Relaxed structures from a DFT study of an adlayer of CH3C on Si-terminated TiSi(210) (axes b < c < a)

They can include metastable forms and reference structures, such as a clean host or a free molecule. Learned potentials proposed many of the starting structures, and made any amorphous part.

A slab (C22H33Si32Ti32), relaxed in rev-vdW-DF2 with the first 36 atoms held:
119
Lattice="10.9641 0 0 -4.5495 8.8918 0 0 0 25" pbc="T T F"
Si -0.157 1.901 6
Si 4.657 3.206 6
Si -2.432 6.347 6
Si 2.382 7.652 6
Ti 2.087 3.151 6.142
Ti 6.984 4.295 6.142
Ti -0.188 7.597 6.142
Ti 4.709 8.741 6.142
Ti 1.447 0.019 6.636
Ti 6.344 1.162 6.636
Ti -0.828 4.465 6.636
Ti 4.069 5.608 6.636
Si 3.774 1.107 6.778
Si 8.588 2.413 6.778
Si 1.499 5.553 6.778
Si 6.313 6.859 6.778
Si 8.401 0.67 8.426
Si 2.251 1.975 8.426
Si 6.126 5.116 8.426
Si -0.024 6.421 8.426
Ti -0.319 1.92 8.568
Ti 4.578 3.064 8.568
Ti -2.594 6.366 8.568
Ti 2.303 7.51 8.568
Ti 7.73 3.234 9.062
Ti 1.663 4.377 9.062
Ti 5.455 7.68 9.062
Ti -0.612 8.823 9.062
Si 6.182 1.181 9.204
Si -0.907 4.322 9.204
Si 3.907 5.627 9.204
Si -3.182 8.768 9.204
Si -0.155 0.744 10.852
Si 3.72 3.885 10.852
Si -2.43 5.19 10.852
Si 1.445 8.331 10.852
Ti 8.223 0.703 11.034
Ti 2.117 1.845 11.021
Ti 5.947 5.097 11.085
Ti -0.135 6.3 11.067
Ti 5.319 1.988 11.459
Ti 3.069 6.474 11.516
Si 5.395 7.551 11.547
Ti -0.759 3.154 11.607
Ti -3.001 7.591 11.612
Si -0.808 8.871 11.59
Si 7.596 3.138 11.739
Si 1.523 4.366 11.651
Ti -0.133 0.672 13.338
Ti 1.362 8.416 13.256
Ti -2.418 5.183 13.363
Si 3.991 8.49 13.366
Ti 3.743 4.047 13.484
Si -0.856 7.215 13.487
Si 1.485 2.721 13.672
Si 6.281 4.125 13.8
Ti 0.566 5.208 13.776
Ti 5.232 6.357 13.763
Ti 2.546 0.495 13.952
Si 4.845 1.71 14.006
Ti 7.646 1.857 14.007
Si 2.695 6.548 14.096
Si -1.031 3.126 14.214
Si -3.536 7.4 14.304
C 3.117 2.394 14.611
C 5.485 8.124 14.64
C -0.156 8.715 14.629
C 7 5.619 14.83
C -1.003 5.84 14.803
C 2.693 8.684 14.806
C 5.942 2.749 15.042
C 0.528 3.569 15.056
C 3.66 5.407 15.105
C 8.66 2.597 15.479
C -2.868 8.591 15.521
H -0.135 1.036 15.566
C 10.095 0.204 15.748
H 9.149 0.717 15.845
C 3.117 2.259 16.124
H 0.65 7.434 16.133
C 0.137 8.397 16.065
C -1.322 5.959 16.248
C 6.667 5.65 16.32
C 2.935 8.413 16.281
H -2.028 6.772 16.435
H 5.35 0.256 16.49
H 3.877 1.566 16.484
H 2.17 1.869 16.47
C 0.78 3.751 16.527
H 5.801 5.035 16.517
H 3.906 7.966 16.469
C 5.986 2.815 16.552
H 3.276 3.205 16.633
H -1.808 5.041 16.577
C 3.654 5.527 16.621
H 1.712 4.28 16.716
H 6.388 6.658 16.651
H 2.22 7.712 16.71
H -0.732 8.336 16.711
H 5.816 8.647 16.709
H 7.428 0.432 16.894
H 6.849 3.36 16.917
H -0.456 6.128 16.903
H 6.059 1.804 16.979
C 8.955 2.618 16.952
H 5.106 3.267 17.017
H -0.017 4.333 16.986
H 7.464 5.301 16.986
H 2.657 5.792 17.003
H 4.322 6.311 16.994
C -2.993 8.694 17.023
H 0.831 2.817 17.106
H -0.991 2.281 17.181
H 3.959 4.616 17.153
H 0.997 0.697 17.34
H 8.849 3.6 17.438
H 8.277 1.941 17.497
H -3.465 7.833 17.525
H -2.01 8.82 17.503
